Relaxed surfaces of Ba3Rh2Zn7 (I4/mmm)

Miller indices refer to the conventional cell with roughly a = 4.9 Å, c = 26.4 Å. A slab's termination, or an adsorbate's site, needn't be the most stable one. Unless it was free, the lattice is the bulk crystal's, which may come from another functional.

A (001) slab (3 Ba, 2 Rh and 7 Zn atoms), relaxed in r2SCAN with the first 2 atoms held:
12
Lattice="4.8801 0 0 0 4.8801 0 0 0 25.5016" pbc="T T F"
Ba 0 0 12.751
Zn 2.44 2.44 12.751
Ba 0 0 7.912
Zn 2.44 2.44 7.975
Zn 2.44 0 10.321
Zn 0 2.44 10.321
Rh 2.44 2.44 10.349
Zn 2.44 0 15.18
Zn 0 2.44 15.18
Rh 2.44 2.44 15.152
Zn 2.44 2.44 17.527
Ba 0 0 17.59

A (101) slab (18 Ba, 12 Rh and 42 Zn atoms), relaxed in r2SCAN with the first 30 atoms held:
72
Lattice="9.7602 0 0 -2.44 13.4539 0 0 0 30.1975" pbc="T T F"
Zn 0 10.193 12.261
Zn 4.88 10.193 12.261
Ba 2.44 12.569 12.699
Ba 7.32 12.569 12.699
Zn 2.44 1.491 13.137
Zn 7.32 1.491 13.137
Ba 0 3.885 13.579
Ba 4.88 3.885 13.579
Zn 0 7.42 14.231
Zn 4.88 7.42 14.231
Rh 0 9.758 14.662
Zn 2.44 9.75 14.661
Rh 4.88 9.758 14.662
Zn 7.32 9.75 14.661
Zn 0 12.126 15.099
Zn 4.88 12.126 15.099
Zn 0 1.049 15.537
Rh 2.44 1.041 15.536
Zn 4.88 1.049 15.537
Rh 7.32 1.041 15.536
Zn 2.44 3.379 15.967
Zn 7.32 3.379 15.967
Ba 2.44 6.913 16.619
Ba 7.32 6.913 16.619
Zn 0 9.308 17.06
Zn 4.88 9.308 17.06
Ba 2.44 11.684 17.498
Ba 7.32 11.684 17.498
Zn 2.44 0.606 17.937
Zn 7.32 0.606 17.937
Ba 7.35 13.212 8.309
Zn 2.209 2.509 8.749
Zn 7.54 2.629 8.709
Ba 4.844 4.752 8.953
Ba -0.007 5.108 8.981
Zn 5.12 8.398 9.254
Zn -0.407 8.926 9.568
Zn 1.934 11.175 9.678
Zn 6.854 10.425 10.035
Rh 4.361 10.57 9.99
Zn 4.437 12.977 10.026
Zn 2.885 0.074 10.119
Rh -0.523 11.253 10.163
Zn 5.529 1.823 10.712
Rh 8.027 1.546 10.805
Zn 0.683 1.976 10.913
Rh 3.159 2.377 10.985
Zn 7.405 3.943 11.097
Zn 2.379 4.678 11.24
Ba 2.474 8.096 11.509
Ba 7.307 7.582 11.888
Ba 4.893 3.217 18.31
Ba -0.034 2.703 18.688
Zn 0.061 6.12 18.958
Zn 4.795 6.856 19.1
Rh -0.719 8.422 19.213
Zn 1.757 8.822 19.285
Rh 4.173 9.253 19.392
Zn 6.671 8.976 19.485
Rh 0.523 13 20.035
Zn -0.444 10.725 20.078
Rh 7.839 0.229 20.208
Zn 5.347 0.374 20.162
Zn 5.323 11.276 20.172
Zn -1.934 13.077 20.52
Zn 2.847 1.873 20.63
Zn 7.08 2.401 20.943
Ba 2.447 5.69 21.217
Ba 7.356 6.047 21.245
Zn 0.231 8.29 21.448
Zn 4.661 8.169 21.488
Ba 2.41 11.041 21.889

A (111) slab (21 Ba, 14 Rh and 49 Zn atoms), relaxed in r2SCAN with the first 32 atoms held:
84
Lattice="6.9015 0 0 -3.4507 26.6857 0 0 0 27.3198" pbc="T T F"
Zn 1.725 10.055 11.637
Zn 5.176 10.055 11.637
Rh 0 23.405 11.638
Zn 0 25.793 11.949
Ba 3.451 25.793 11.949
Rh 3.451 1.496 12.26
Zn -1.725 14.846 12.261
Zn 1.725 14.846 12.261
Ba 0 3.918 12.576
Zn 3.451 3.853 12.568
Ba 3.451 7.417 13.033
Zn 0 7.482 13.041
Rh 0 9.839 13.348
Zn -1.725 23.174 13.347
Zn 1.725 23.174 13.347
Zn 0 12.227 13.66
Ba 3.451 12.227 13.66
Zn 1.725 1.28 13.972
Zn 5.176 1.28 13.972
Rh 0 14.616 13.971
Zn 0 16.973 14.279
Ba 3.451 17.037 14.287
Ba 0 20.537 14.744
Zn 3.451 20.601 14.752
Zn 1.725 9.608 15.058
Zn 5.176 9.608 15.058
Rh 3.451 22.959 15.059
Ba 0 25.347 15.371
Zn 3.451 25.347 15.371
Rh 0 1.05 15.682
Zn -1.725 14.4 15.683
Zn 1.725 14.4 15.683
Ba 0 21.155 8.05
Zn 3.451 19.739 8.432
Rh 3.451 22.203 8.611
Zn 3.451 24.761 8.555
Zn 1.401 10.157 8.707
Zn 5.5 10.157 8.707
Ba 0 25.998 8.656
Rh 0 0.522 9.14
Zn 0 3.012 9.179
Zn -1.459 15.444 9.166
Zn 1.459 15.444 9.166
Ba 3.451 4.232 9.287
Zn 3.451 7.999 9.584
Zn 3.451 17.466 9.569
Ba 0 7.366 9.751
Rh 3.451 10.395 9.975
Zn 3.451 12.85 10.009
Zn -1.779 23.276 10.007
Zn 1.779 23.276 10.007
Ba 0 12.674 10.286
Zn 1.728 1.536 10.544
Zn 5.174 1.536 10.544
Rh 3.451 15.23 10.568
Ba 0 17.612 11.038
Ba 3.451 20.747 11.385
Zn 0 21.039 11.371
Zn 0 3.415 15.949
Ba 3.451 3.707 15.935
Ba 0 6.843 16.282
Rh 3.451 9.224 16.752
Zn -1.728 22.919 16.776
Zn 1.728 22.919 16.776
Ba 0 11.78 17.034
Zn 1.779 1.178 17.313
Zn 5.122 1.178 17.313
Zn 3.451 11.604 17.31
Rh 3.451 14.06 17.345
Ba 0 17.089 17.569
Zn 3.451 16.455 17.736
Zn 3.451 6.989 17.751
Ba 3.451 20.222 18.033
Zn 0 21.443 18.141
Zn 1.459 9.011 18.154
Zn 5.442 9.011 18.154
Rh 0 23.933 18.18
Zn -1.401 14.297 18.612
Zn 1.401 14.297 18.612
Rh 3.451 2.252 18.709
Ba 3.451 25.142 18.664
Zn 0 26.379 18.765
Zn 3.451 4.716 18.888
Ba 0 3.299 19.27

A (312) slab (21 Ba, 14 Rh and 49 Zn atoms), relaxed in r2SCAN with the first 32 atoms held:
84
Lattice="13.6734 0 0 -3.4834 15.0339 0 0 0 26.9387" pbc="T T F"
Zn 1.032 4.199 11.45
Zn -0.71 11.716 11.45
Rh 8.73 8.359 11.657
Ba 12.803 1.382 11.937
Zn 11.061 8.899 11.937
Rh -0.282 9.439 12.216
Zn 9.158 6.082 12.423
Zn 7.417 13.599 12.423
Ba 3.823 2.47 12.498
Zn 2.018 9.972 12.491
Zn 7.301 3.276 12.915
Ba 5.496 10.778 12.907
Zn 0.161 7.166 12.983
Zn -1.581 14.683 12.983
Rh 9.601 3.809 13.19
Zn 11.932 4.349 13.469
Ba 10.19 11.866 13.469
Rh 0.589 4.889 13.748
Zn 10.029 1.532 13.956
Zn 2.889 5.422 14.024
Zn 8.287 9.049 13.956
Ba 1.21 12.953 14.031
Ba 6.367 6.228 14.44
Zn 4.688 13.759 14.448
Zn 1.032 2.615 14.516
Zn -0.71 10.132 14.516
Rh 6.989 14.292 14.723
Ba 11.061 7.315 15.002
Zn 9.319 14.832 15.002
Rh 1.46 0.338 15.281
Zn 9.158 4.498 15.489
Zn 7.417 12.015 15.489
Ba 4.896 1.7 8.365
Zn 1.473 5.03 8.53
Zn 9.207 1.821 8.794
Ba 10.768 11.22 8.9
Zn -0.463 13.674 8.863
Zn 0.32 2.74 9.093
Zn 9.907 15.008 9.226
Rh 11.634 2.011 9.265
Zn 9.546 8.027 9.448
Zn 7.333 14.764 9.479
Ba 7.984 4.955 9.612
Ba 2.324 11.837 9.668
Rh 2.702 3.411 9.814
Zn -0.008 9.264 9.848
Zn 2.067 0.975 9.939
Ba 12.098 5.911 10.205
Zn 6.339 12.51 10.163
Zn 4.824 4.63 10.293
Rh 8.82 13.033 10.514
Rh -2.126 13.706 10.735
Ba 2.823 7.121 10.91
Zn 8.203 10.629 10.895
Zn 10.275 3.048 11.001
Zn 0.477 14.399 11.061
Zn 6.475 7.528 11.193
Ba 7.899 0.26 11.469
Ba 2.291 8.437 15.47
Zn 3.715 1.169 15.746
Zn -0.085 5.649 15.938
Zn 6.229 9.332 15.878
Ba 7.367 1.576 16.028
Zn -1.497 13.103 16.043
Rh 8.833 10.025 16.204
Rh -2.113 10.698 16.425
Zn 5.366 4.068 16.645
Ba 11.765 2.786 16.734
Zn 0.367 11.221 16.775
Zn 8.123 7.723 17
Rh 7.488 5.287 17.124
Zn 6.714 14.467 17.091
Ba 2.206 3.742 17.327
Ba 4.382 11.894 17.271
Zn 0.644 0.67 17.491
Zn -0.627 8.967 17.459
Rh -1.444 6.687 17.674
Zn 10.473 8.723 17.713
Zn 9.87 5.958 17.846
Ba 9.612 12.512 18.039
Zn 0.983 6.876 18.144
Zn 7.17 10.057 18.076
Zn 8.717 3.668 18.409
Ba 5.294 6.997 18.574

A (112) slab (12 Ba, 8 Rh and 28 Zn atoms), relaxed in r2SCAN with the first 17 atoms held:
48
Lattice="6.9015 0 0 0 13.6734 0 0 0 28.7043" pbc="T T F"
Rh 3.451 0.589 12.455
Zn 1.725 9.158 12.907
Zn 5.176 9.158 12.907
Zn 3.451 2.889 13.055
Ba 0 2.952 13.071
Zn 0 6.43 13.978
Ba 3.451 6.367 13.962
Zn 1.725 0.161 14.126
Zn 5.176 0.161 14.126
Rh 0 8.73 14.578
Zn 0 11.061 15.186
Ba 3.451 11.061 15.186
Rh 0 13.391 15.794
Zn 1.725 8.287 16.246
Zn 5.176 8.287 16.246
Zn 0 2.018 16.394
Ba 3.451 2.081 16.41
Ba 3.451 13.276 8.355
Rh 0 11.629 8.8
Zn 0 0.377 8.939
Zn 2.05 10.594 9.559
Zn 4.852 10.594 9.559
Ba 3.451 3.988 9.802
Rh 0 2.629 9.897
Ba 0 8.104 10.163
Zn 0 4.929 10.587
Zn 3.451 7.276 10.669
Zn 1.772 1.269 10.844
Zn 5.129 1.269 10.844
Rh 3.451 9.578 11.275
Zn 3.451 11.963 11.745
Ba 0 12.052 11.732
Ba 0 5.405 17.128
Zn 3.451 5.642 17.46
Zn 1.616 13.053 17.545
Zn 5.286 13.053 17.545
Rh 3.451 8.038 17.918
Ba 0 10.062 18.522
Zn 3.451 10.261 18.89
Rh 3.451 12.686 19.094
Zn 1.68 7.171 19.309
Zn 5.221 7.171 19.309
Ba 0 1.885 19.688
Zn 3.451 1.268 19.919
Zn 0 5.533 20.282
Zn 1.345 12.57 20.267
Zn 5.557 12.57 20.267
Ba 3.451 4.687 20.735

A (323) slab (24 Ba, 16 Rh and 56 Zn atoms), relaxed in r2SCAN with the first 36 atoms held:
96
Lattice="15.3164 0 0 -6.7646 15.3774 0 0 0 26.4359" pbc="T T F"
Ba 3.887 8.679 11.245
Zn 6.467 3.373 11.302
Zn -0.921 5.158 11.547
Rh 3.362 12.843 11.548
Zn -5.066 15.207 11.611
Ba 9.571 1.646 11.847
Zn 5.442 11.686 11.914
Ba 8.077 6.349 11.98
Zn 0.634 8.165 12.216
Zn 3.253 2.837 12.28
Rh 7.523 10.529 12.279
Zn 11.182 4.622 12.525
Zn 9.576 9.387 12.639
Ba 6.997 14.693 12.582
Rh 13.236 3.48 12.886
Zn 4.808 5.844 12.949
Zn 2.189 11.173 12.885
Ba -2.635 7.66 13.185
Zn 0 2.323 13.251
Ba -4.129 12.363 13.318
Rh 2.081 1.166 13.617
Zn 6.363 8.851 13.618
Zn 3.744 14.18 13.554
Ba 1.555 5.33 13.92
Zn -1.024 10.636 13.863
Zn 4.134 0.024 13.977
Zn 12.063 1.809 14.223
Rh 1.029 9.494 14.224
Zn 7.918 11.858 14.287
Ba 0.474 13.675 14.522
Zn 3.11 8.337 14.589
Ba 5.745 3 14.656
Zn -1.698 4.816 14.892
Rh 5.19 7.18 14.954
Zn -5.844 14.865 14.956
Zn 8.85 1.273 15.201
Zn 3.504 10.15 8.057
Ba 6.872 3.915 8.23
Zn -0.561 5.722 8.353
Zn 7.306 7.29 8.619
Rh 5.141 8.486 8.649
Ba 6.235 12.339 8.555
Zn 2.468 7.602 8.664
Zn 11.486 1.466 8.811
Zn 2.683 0.08 9.146
Ba 11.515 4.955 9.189
Zn 4.828 6.189 9.319
Zn 2.938 12.2 9.295
Ba 0.339 2.544 9.542
Zn 3.727 2.59 9.522
Ba 10.701 10.014 9.537
Ba 0.224 10.175 9.515
Zn 8.859 14.381 9.488
Rh 13.407 0.143 9.578
Zn -1.92 7.578 9.957
Rh 0.432 6.926 10.164
Zn 6.906 9.438 10.172
Rh -4.345 13.225 10.273
Zn 4.506 14.544 10.265
Zn 2.316 5.435 10.362
Zn -2.036 12.351 10.71
Ba 5.34 0.157 10.946
Rh 4.425 4.449 10.936
Zn 12.792 2.034 11.016
Zn 8.771 12.175 10.976
Zn 0.929 12.988 11.147
Ba 4.632 11.291 15.093
Zn 7.373 6.262 15.334
Zn 2.427 2.591 15.487
Rh 10.917 0.054 15.604
Zn -0.116 7.879 15.631
Ba 10.203 4.451 15.768
Ba 9.398 9.06 15.897
Zn 1.436 10.991 16.123
Zn 6.15 14.107 16.167
Rh 8.407 13.1 16.273
Ba 14.494 1.659 16.514
Zn -2.696 7.159 16.608
Zn 6.072 8.736 16.592
Zn 5.128 5.495 16.699
Zn -4.452 13.118 16.657
Zn 2.888 13.612 16.687
Zn -1.914 13.846 16.75
Rh -0.681 5.808 16.81
Zn 7.22 11.156 17.098
Zn 11.337 1.804 17.212
Ba -1.652 10.606 17.215
Rh 0.452 13.013 17.226
Rh 3.439 3.822 17.313
Zn 1.029 4.183 17.417
Zn 12.944 4.261 17.634
Ba 2.454 7.145 17.69
Zn 5.707 3.279 18.058
Ba 7.742 0.335 18.248
Ba 3.141 1.039 18.236
Zn 8.874 14.138 18.352

A (101) slab (9 Ba, 6 Rh and 21 Zn atoms), relaxed in r2SCAN with the first 14 atoms held:
36
Lattice="4.8801 0 0 -2.44 13.4539 0 0 0 29.7593" pbc="T T F"
Zn 0 10.193 12.261
Ba 2.44 12.569 12.699
Zn 2.44 1.491 13.137
Ba 0 3.885 13.579
Zn 0 7.42 14.231
Rh 0 9.758 14.662
Zn 2.44 9.75 14.661
Zn 0 12.126 15.099
Zn 0 1.049 15.537
Rh 2.44 1.041 15.536
Zn 2.44 3.379 15.967
Ba 2.44 6.913 16.619
Zn 0 9.308 17.06
Ba 2.44 11.684 17.498
Ba -2.341 13.128 8.083
Zn 2.459 2.088 8.657
Ba -0.027 4.591 8.963
Zn -0.253 8.726 9.402
Zn 1.71 10.634 10.017
Rh -0.729 10.993 10.097
Zn 0.082 13.281 10.332
Zn 0.899 1.941 10.889
Rh 3.389 2.084 10.934
Zn 2.415 4.323 11.205
Ba 2.39 7.768 11.762
Zn 2.52 0.581 17.868
Ba 0.059 2.84 18.521
Zn 0.046 6.358 19.078
Rh 0.577 8.724 19.301
Zn 3.005 8.866 19.492
Rh 0.871 13.412 20.013
Zn 0.382 11.008 20.153
Zn -1.56 13.316 20.362
Zn 2.587 2.095 20.869
Ba 2.497 5.789 21.278
Zn 0.065 8.191 21.562

A (211) slab (15 Ba, 10 Rh and 35 Zn atoms), relaxed in r2SCAN with the first 21 atoms held:
60
Lattice="10.9122 0 0 3.2737 13.2758 0 0 0 26.4752" pbc="T T F"
Zn 9.821 0.269 11.361
Zn 7.639 11.137 11.56
Rh 13.095 11.144 11.559
Zn 2.182 8.775 11.755
Ba 2.182 5.193 12.05
Zn 7.639 2.767 12.25
Ba 2.182 0.359 12.449
Zn 10.912 11.227 12.647
Ba 5.456 8.8 12.847
Zn 5.456 5.218 13.143
Rh 5.456 2.849 13.338
Zn 10.912 2.856 13.338
Zn 5.456 0.448 13.536
Zn 3.274 11.316 13.735
Rh 8.73 11.324 13.734
Zn 8.73 8.954 13.93
Ba 8.73 5.373 14.225
Zn 3.274 2.946 14.425
Ba 8.73 0.538 14.624
Zn 6.547 11.406 14.822
Ba 12.003 8.98 15.022
Zn 4 0.08 8.309
Ba 0.623 0.161 8.364
Zn 5.579 2.56 8.492
Ba 3.209 8.315 8.735
Zn 8.863 10.944 8.75
Zn 3.266 4.607 8.877
Rh 3.259 2.225 9.165
Zn 8.274 2.713 9.283
Rh 6.551 11.356 9.442
Zn 6.453 8.983 9.531
Zn 11.65 10.873 9.61
Zn 1.037 2.954 9.954
Ba 6.51 5.419 9.991
Ba 6.55 0.211 10.485
Zn 9.951 4.966 10.514
Zn 4.363 10.957 10.471
Ba 9.783 8.473 10.779
Rh 9.827 2.66 11.141
Zn 4.417 2.746 11.186
Zn 6.508 3.278 15.447
Zn 1.071 0.38 15.539
Rh 1.114 2.869 15.48
Zn 11.88 5.286 15.45
Zn 9.862 11.624 15.802
Rh 4.377 11.188 15.9
Zn 4.777 8.755 16.092
Zn 6.846 6.946 16.435
Zn 9.88 3.258 16.585
Ba 4.099 5.321 16.623
Ba 4.552 0.796 16.834
Rh 7.779 4.642 16.994
Zn 13.15 11.744 17.042
Rh 11.004 12.893 17.463
Zn 7.722 2.152 17.568
Ba 7.392 9.947 17.587
Zn 1.409 1.899 17.685
Zn 4.811 12.593 17.873
Zn 10.832 10.47 17.975
Ba 9.901 6.201 18.147

A (114) slab (24 Ba, 16 Rh and 56 Zn atoms), relaxed in r2SCAN with the first 38 atoms held:
96
Lattice="13.803 0 0 3.4507 14.9226 0 0 0 28.0381" pbc="T T F"
Zn 3.451 10.135 12.073
Ba 6.901 10.135 12.073
Zn 10.352 10.135 12.073
Ba 13.803 10.135 12.073
Zn 1.725 7.195 12.486
Zn 5.176 7.195 12.486
Zn 8.627 7.195 12.486
Zn 12.078 7.195 12.486
Ba 3.451 4.238 12.89
Ba 10.352 4.238 12.89
Zn 6.901 4.296 12.92
Zn 13.803 4.296 12.92
Rh 3.451 12.27 13.187
Rh 10.352 12.27 13.187
Rh 6.901 6.404 14.019
Rh 13.803 6.404 14.019
Zn 3.451 14.378 14.287
Ba 6.901 14.436 14.317
Zn 10.352 14.378 14.287
Ba 13.803 14.436 14.317
Zn 5.176 11.479 14.721
Zn 8.627 11.479 14.721
Zn 12.078 11.479 14.721
Zn 15.528 11.479 14.721
Ba 3.451 8.539 15.133
Zn 6.901 8.539 15.133
Ba 10.352 8.539 15.133
Zn 13.803 8.539 15.133
Zn 1.725 5.599 15.545
Zn 5.176 5.599 15.545
Zn 8.627 5.599 15.545
Zn 12.078 5.599 15.545
Ba 6.901 2.642 15.949
Ba 13.803 2.642 15.949
Zn 3.451 2.7 15.979
Zn 10.352 2.7 15.979
Rh 6.901 10.674 16.247
Rh 13.803 10.674 16.247
Zn 6.842 1.284 8.294
Zn 13.954 1.393 8.381
Ba 3.54 2.26 8.435
Ba 10.377 2.109 8.496
Ba 3.041 11.001 8.826
Ba 10.689 10.956 8.798
Zn 6.884 10.69 8.9
Rh 13.806 10.003 8.958
Zn 4.965 14.211 9.035
Zn 8.94 14.182 9.092
Zn 11.753 14.299 9.105
Zn 15.948 14.432 9.24
Zn 13.775 12.407 9.254
Zn 8.316 8.534 9.616
Zn 5.456 8.563 9.61
Ba 13.73 5.087 9.748
Zn 15.193 8.147 9.738
Zn 12.407 8.168 9.743
Zn 3.362 5.821 9.824
Zn 10.347 5.826 9.811
Rh 6.912 12.922 9.807
Ba 6.861 5.494 9.897
Rh 13.804 14.479 10.495
Zn 3.74 0.174 10.942
Rh 3.504 7.966 10.932
Rh 10.291 7.968 10.923
Zn 4.957 12.749 11.323
Zn 8.835 12.816 11.382
Ba 7.024 1.205 11.517
Ba 0.599 1.139 11.585
Zn 11.99 13.151 11.615
Zn 11.202 1.409 11.746
Zn 15.654 13.286 11.672
Zn 12.628 12.703 17.044
Zn 10.686 14.572 17.002
Rh 10.302 4.78 17.149
Rh 3.538 4.768 17.155
Zn 6.116 12.743 17.225
Zn 7.818 8.84 17.583
Zn 14.761 8.936 17.657
Zn 12.197 9.829 17.823
Zn 5.204 10.069 17.818
Ba 16.343 12.041 17.819
Zn 2.16 6.638 17.988
Zn 8.874 6.559 18.052
Ba 9.427 11.646 18.141
Rh 10.132 8.669 18.336
Zn 11.733 3.247 18.359
Zn 5.444 3.81 18.446
Rh 6.938 1.751 18.55
Zn 1.718 3.981 18.547
Zn 8.254 4.015 18.524
Rh 3.237 8.827 18.461
Ba 3.703 0.982 18.729
Ba 12.348 6.616 18.792
Ba 9.48 0.895 18.996
Ba 5.297 7.026 19.038
Zn 13.844 2.147 19.126

A (321) slab (24 Ba, 16 Rh and 56 Zn atoms), relaxed in r2SCAN with the first 41 atoms held:
96
Lattice="13.6734 0 0 -4.3543 17.0481 0 0 0 28.6414" pbc="T T F"
Ba 1.21 14.279 12.08
Zn 4.688 15.167 12.263
Zn 9.158 7.228 12.384
Rh 6.989 15.754 12.385
Zn 9.319 16.35 12.508
Zn 0.161 8.423 12.631
Rh -2.024 16.945 12.631
Zn 4.631 0.484 12.752
Ba 8.109 1.373 12.936
Zn 8.287 10.498 13.06
Ba 12.803 2.571 13.183
Zn -0.71 11.693 13.307
Ba 3.823 3.77 13.431
Zn 7.301 4.659 13.615
Rh 9.601 5.246 13.736
Zn 7.417 13.768 13.736
Zn 11.932 5.841 13.859
Rh 0.589 6.437 13.982
Zn -1.581 14.963 13.983
Zn 2.889 7.024 14.104
Ba 6.367 7.912 14.287
Zn 6.546 17.038 14.412
Ba 11.061 9.111 14.535
Zn 1.903 1.184 14.659
Ba 2.081 10.31 14.783
Zn 5.559 11.198 14.967
Zn 10.029 3.26 15.088
Rh 7.859 11.786 15.088
Zn 10.19 12.381 15.211
Zn 1.032 4.454 15.334
Rh -1.153 12.977 15.334
Zn 1.148 13.564 15.456
Ba 4.625 14.452 15.639
Zn 9.158 6.53 15.764
Ba 9.319 15.651 15.887
Zn 0.161 7.724 16.01
Ba 0.339 16.85 16.135
Zn 8.172 0.69 16.318
Rh 10.472 1.278 16.44
Zn 8.287 9.8 16.439
Zn 12.803 1.873 16.563
Zn 1.998 3.218 8.249
Zn 10.668 4.148 8.388
Ba 13.443 0.43 9.235
Zn -0.358 9.834 9.321
Ba 5.021 2.051 9.687
Zn 9.038 2.45 9.828
Ba 7.802 5.801 9.781
Zn 0.15 3.725 10.056
Ba 2.419 7.723 10.115
Rh 11.509 2.805 10.176
Rh 2.629 4.142 10.37
Zn 7.991 11.232 10.418
Ba 11.951 6.641 10.502
Zn -1.435 16.19 10.454
Zn 4.647 5.499 10.707
Zn 7.346 13.873 10.909
Zn 10.762 0.627 11.046
Zn 5.611 7.849 11.046
Zn 10.138 9.607 11.106
Zn 2.054 1.929 11.296
Rh 7.771 8.936 11.271
Rh -1.166 10.115 11.535
Zn 1.197 10.801 11.468
Ba 5.042 11.451 11.704
Ba -3.181 13.108 11.682
Zn 10.111 4.006 11.772
Zn 1.167 5.262 11.978
Rh 1.469 2.433 16.594
Zn -0.619 11.025 16.645
Zn 3.67 3.27 16.92
Ba 7.2 3.987 16.993
Zn 7.292 13.078 17.017
Zn -1.635 14.228 17.275
Ba 11.879 5.188 17.376
Ba 3.029 6.799 17.495
Rh 9.63 8.108 17.512
Zn 7.248 7.478 17.624
Rh 0.71 9.318 17.765
Zn 6.495 16.359 17.839
Zn -1.7 8.73 17.892
Zn 2.838 10.461 18
Zn 1.644 0.539 18.139
Zn 3.736 12.802 18.328
Zn 9.551 1.992 18.51
Ba 10.167 11.71 18.529
Rh 5.811 14.113 18.605
Ba 6.016 10.617 18.87
Rh -3.018 15.252 18.919
Zn 8.215 14.699 19.056
Ba 0.615 12.449 19.321
Zn -0.609 15.762 19.255
Ba 3.534 16.069 19.463
Zn 0.2 7.976 19.654
Zn 8.837 8.582 19.703
Zn -2.183 14.037 20.806

A (105) slab (18 Ba, 12 Rh and 42 Zn atoms), relaxed in r2SCAN with the first 30 atoms held:
72
Lattice="9.7602 0 0 -2.44 17.9972 0 0 0 26.5629" pbc="T T F"
Zn 0 9.849 11.332
Zn 4.88 9.849 11.332
Zn 0 6.419 11.488
Zn 4.88 6.419 11.488
Zn 0 2.988 11.644
Zn 4.88 2.988 11.644
Zn 2.44 17.589 11.831
Zn 7.32 17.589 11.831
Ba 2.44 11.639 12.982
Ba 7.32 11.639 12.982
Rh 0 8.189 13.12
Zn 2.44 8.195 13.126
Rh 4.88 8.189 13.12
Zn 7.32 8.195 13.126
Ba 2.44 4.764 13.281
Ba 7.32 4.764 13.281
Rh 0 1.34 13.443
Zn 2.44 1.334 13.437
Rh 4.88 1.34 13.443
Zn 7.32 1.334 13.437
Ba 0 15.887 13.581
Ba 4.88 15.887 13.581
Zn 0 9.937 14.732
Zn 4.88 9.937 14.732
Zn 0 6.541 14.919
Zn 4.88 6.541 14.919
Zn 0 3.11 15.075
Zn 4.88 3.11 15.075
Zn 2.44 17.677 15.231
Zn 7.32 17.677 15.231
Zn 4.801 5.956 7.96
Zn -0.079 3.086 8.121
Zn 4.93 2.845 8.316
Zn -0.16 9.607 8.432
Zn 0.064 6.627 8.518
Ba 2.607 14.608 9.515
Ba 7.469 14.558 9.462
Ba 2.667 8.304 9.589
Zn 6.15 11.432 9.644
Zn 1.333 11.474 9.556
Zn 7.437 4.618 9.694
Zn 2.537 4.731 9.722
Ba 7.137 8.067 9.721
Rh -1.155 11.398 9.806
Rh 0.108 4.64 9.892
Rh 4.993 4.624 9.906
Ba 2.378 1.283 10.025
Ba 7.347 1.181 10.054
Rh 3.716 11.649 10.119
Zn 0.048 13.097 11.137
Zn 5.008 13.288 11.318
Zn 7.192 14.238 15.245
Zn 2.392 14.429 15.426
Rh -1.276 15.877 16.444
Ba 2.502 8.246 16.538
Ba 7.293 8.348 16.509
Rh -0.113 4.905 16.657
Rh 4.773 4.889 16.671
Ba 7.504 1.462 16.842
Zn 2.343 4.798 16.841
Rh 3.595 16.128 16.757
Zn 7.203 4.911 16.869
Zn 6.051 16.094 16.919
Ba 2.213 1.225 16.974
Ba -0.167 12.919 17.048
Zn 1.107 16.052 17.007
Ba 4.731 12.968 17.101
Zn 4.816 2.902 18.045
Zn 2.6 17.919 18.131
Zn -0.05 6.684 18.247
Zn 4.959 6.443 18.442
Zn 0.079 3.573 18.603

A (103) slab (9 Ba, 6 Rh and 21 Zn atoms), relaxed in r2SCAN with the first 15 atoms held:
36
Lattice="4.8801 0 0 -2.44 15.1208 0 0 0 28.9741" pbc="T T F"
Zn 0 5.027 12.17
Ba 2.44 10.396 12.352
Zn 2.44 0.644 12.534
Rh 0 7.107 13.321
Zn 2.44 7.1 13.317
Zn 0 12.51 13.522
Ba 2.44 3.789 14.274
Zn 0 9.215 14.487
Ba 2.44 14.64 14.7
Zn 0 5.919 15.452
Rh 0 11.322 15.653
Zn 2.44 11.329 15.657
Zn 0 2.664 16.44
Ba 2.44 8.033 16.622
Zn 0 13.402 16.804
Zn 0 7.672 7.712
Ba 2.44 12.648 8.119
Zn 2.44 9.442 8.924
Rh 0 9.489 9.209
Zn 0 14.752 9.264
Ba 2.44 6.275 9.995
Zn 0 11.66 10.141
Ba 0 1.818 10.461
Zn 0 8.267 11.239
Rh 0 13.674 11.412
Zn 2.44 13.658 11.396
Rh 0 4.788 17.543
Zn 0 10.112 17.662
Zn 2.44 4.866 17.771
Ba 2.44 1.493 18.443
Zn 0 6.717 19.028
Ba 2.44 11.787 19.163
Zn 0 3.756 19.668
Rh 0 9.023 19.738
Zn 2.44 8.553 20.047
Zn 0 10.518 21.571

A (213) slab (15 Ba, 10 Rh and 35 Zn atoms), relaxed in r2SCAN with the first 24 atoms held:
60
Lattice="10.9122 0 0 -1.0912 13.6298 0 0 0 27.0633" pbc="T T F"
Ba 4.365 6.806 11.552
Zn 1.091 1.835 11.658
Ba 7.639 10.494 11.764
Zn 9.821 4.442 12.137
Rh 0 13.126 12.237
Zn 5.456 13.119 12.238
Zn 7.639 7.005 12.627
Ba 4.365 2.097 12.717
Zn 0 10.819 12.808
Zn 2.182 4.704 13.196
Rh 7.639 4.697 13.198
Zn 8.73 13.381 13.298
Ba 0 7.33 13.671
Zn 7.639 2.359 13.777
Ba 3.274 11.018 13.883
Zn 5.456 4.966 14.256
Zn 2.182 0.013 14.357
Rh 7.639 0.021 14.355
Zn 3.274 7.529 14.746
Ba 0 2.621 14.836
Zn 6.547 11.343 14.926
Rh 3.274 5.221 15.317
Zn 8.73 5.228 15.315
Zn 5.456 0.275 15.416
Zn 7.7 3.503 8.51
Zn 6.156 0.874 8.649
Ba 2.783 1.213 8.706
Zn 5.576 5.366 8.664
Zn 10.471 3.806 9.239
Rh 5.407 3.079 9.316
Zn 6.721 12.463 9.35
Ba 8.721 6.541 9.535
Ba 1.212 10.091 9.775
Zn 3.265 4.132 9.985
Rh 4.389 12.726 10.144
Zn 9.562 12.612 10.25
Zn 1.112 6.486 10.338
Zn 4.439 10.399 10.604
Ba 8.702 1.587 10.842
Rh 1.092 4.188 11.071
Zn 6.561 4.202 11.117
Zn 2.217 12.838 11.258
Ba 6.472 7.746 15.828
Zn 3.103 2.87 15.999
Zn 1.046 5.367 16.075
Zn 8.027 1.295 16.411
Rh 3.289 0.459 16.477
Ba 9.479 12.412 16.537
Zn 9.543 8.597 16.783
Zn 4.977 4.532 16.919
Zn 1.914 11.737 16.979
Rh 10.001 6.23 17.134
Zn 5.126 1.988 17.411
Zn 1.5 1.586 17.749
Rh 9.983 2.022 17.733
Ba 1.708 7.881 17.872
Zn 0.23 4.187 18.145
Ba 5.027 12.335 18.066
Ba 7.971 4.032 18.607
Zn 8.783 0.467 19.092
